Relaxed surfaces of RuTi2Cu2 (I4/mmm)

Miller indices refer to the conventional cell with roughly a = 3.1 Å, c = 14.6 Å. A slab's termination, or an adsorbate's site, needn't be the most stable one. Unless it was free, the lattice is the bulk crystal's, which may come from another functional.

A (110) slab (12 Cu, 6 Ru and 12 Ti atoms), relaxed in r2SCAN:
30
Lattice="4.3763 0 0 -2.1882 7.1139 0 0 0 25.6408" pbc="T T F"
Ti 2.188 1.412 7.279
Ti 0 5.702 7.279
Cu 0 2.937 7.397
Cu 2.188 4.177 7.397
Ru 0 0 7.517
Ti 0 1.498 9.501
Cu 2.188 2.901 9.526
Cu 0 4.213 9.526
Ti 2.188 5.616 9.501
Ru 2.188 0 9.558
Ru 0 0 11.734
Ti 2.188 1.504 11.731
Cu 0 2.944 11.715
Cu 2.188 4.17 11.715
Ti 0 5.61 11.731
Ru 2.188 0 13.907
Ti 0 1.504 13.91
Cu 2.188 2.944 13.925
Cu 0 4.17 13.925
Ti 2.188 5.61 13.91
Ru 0 0 16.083
Ti 2.188 1.498 16.14
Cu 0 2.901 16.115
Cu 2.188 4.213 16.115
Ti 0 5.616 16.14
Ru 2.188 0 18.124
Cu 2.188 2.937 18.244
Cu 0 4.177 18.244
Ti 0 1.412 18.362
Ti 2.188 5.702 18.362

A (001) slab (4 Cu, 2 Ru and 4 Ti atoms), relaxed in r2SCAN with the first 4 atoms held:
10
Lattice="3.0945 0 0 0 3.0945 0 0 0 27.4852" pbc="T T F"
Ru 1.547 1.547 11.516
Ti 0 0 13.021
Cu 1.547 1.547 14.464
Cu 0 0 15.682
Cu 0 0 7.467
Cu 1.547 1.547 8.558
Ti 0 0 10.001
Ti 1.547 1.547 17.137
Ru 0 0 18.657
Ti 1.547 1.547 20.061

A (105) slab (12 Cu, 6 Ru and 12 Ti atoms), relaxed in r2SCAN:
30
Lattice="3.0945 0 0 -1.5473 10.5099 0 0 0 25.3235" pbc="T T F"
Ti 0 3.487 7.4
Cu 0 7.649 7.353
Ti 1.547 9.923 7.355
Cu 1.547 5.689 7.456
Ru 1.547 1.471 7.682
Cu 0 5.361 9.383
Ti 1.547 7.51 9.389
Ru 0 9.624 9.522
Ti 0 1.307 9.637
Cu 1.547 3.43 9.588
Ti 1.547 5.233 11.53
Cu 0 3.097 11.551
Ru 0 7.348 11.602
Cu 1.547 1.103 11.713
Ti 1.547 9.472 11.682
Cu 0 0.814 13.61
Ti 1.547 2.956 13.641
Ru 0 5.079 13.722
Ti 1.547 7.194 13.794
Cu 0 9.33 13.773
Ti 1.547 0.61 15.687
Cu 1.547 8.997 15.735
Ru 0 2.803 15.802
Ti 1.547 4.917 15.935
Cu 0 7.066 15.941
Ru 0 0.446 17.642
Cu 1.547 6.738 17.868
Ti 0 8.94 17.924
Ti 1.547 2.505 17.968
Cu 0 4.778 17.971

A (112) slab (12 Cu, 6 Ru and 12 Ti atoms), relaxed in r2SCAN:
30
Lattice="4.3763 0 0 0 7.4428 0 0 0 26.8906" pbc="T T F"
Cu 0 3.352 7.608
Ti 2.188 4.912 7.806
Ru 0 6.149 8.397
Ti 2.188 0.141 8.549
Cu 0 1.48 9.143
Cu 2.188 2.742 9.277
Ti 0 4.104 9.869
Ru 2.188 5.549 10.324
Ti 0 6.973 10.759
Cu 2.188 0.918 11.059
Cu 0 2.053 11.601
Ti 2.188 3.451 11.929
Ru 0 4.873 12.419
Ti 2.188 6.325 12.829
Cu 0 0.223 13.352
Cu 2.188 1.43 13.539
Ti 0 2.771 14.062
Ru 2.188 4.223 14.472
Ti 0 5.644 14.961
Cu 2.188 7.042 15.289
Cu 0 0.735 15.831
Ti 2.188 2.123 16.131
Ru 0 3.546 16.566
Ti 2.188 4.991 17.022
Cu 0 6.354 17.614
Cu 2.188 0.173 17.747
Ti 0 1.512 18.342
Ru 2.188 2.947 18.493
Ti 0 4.184 19.084
Cu 2.188 5.744 19.283
